Relaxed structures from a DFT study of gaseous IrF(NH2); name: amidofluoroiridium

They can include metastable forms and fragments. An ion may have rearranged or come apart. Learned potentials proposed many of the starting structures.

The neutral form of IrF(NH2) (1 F, 2 H, 1 Ir and 1 N atoms, doublet), relaxed in ωB97X-D3(BJ):
5
pbc="F F F"
Ir 0.673 -0.245 -0.711
F 2.296 -1.09 -0.963
N -0.739 0.355 0.284
H -1.513 -0.234 0.568
H -0.717 1.214 0.823

The cation of IrF(NH2) (1 F, 2 H, 1 Ir and 1 N atoms, charge +1, triplet), relaxed in ωB97X-D3(BJ):
5
pbc="F F F"
Ir 0.61 -0.259 -0.787
F 2.215 -1.054 -1.01
N -0.714 0.341 0.304
H -1.434 -0.267 0.701
H -0.676 1.239 0.792

The anion of IrF(NH2) (1 F, 2 H, 1 Ir and 1 N atoms, charge -1, triplet), relaxed in ωB97X-D3(BJ):
5
pbc="F F F"
Ir -0.322 -0.666 0.629
F -0.9 -2.056 1.878
N 0.128 0.805 -0.575
H 0.976 1.319 -0.364
H 0.119 0.597 -1.568
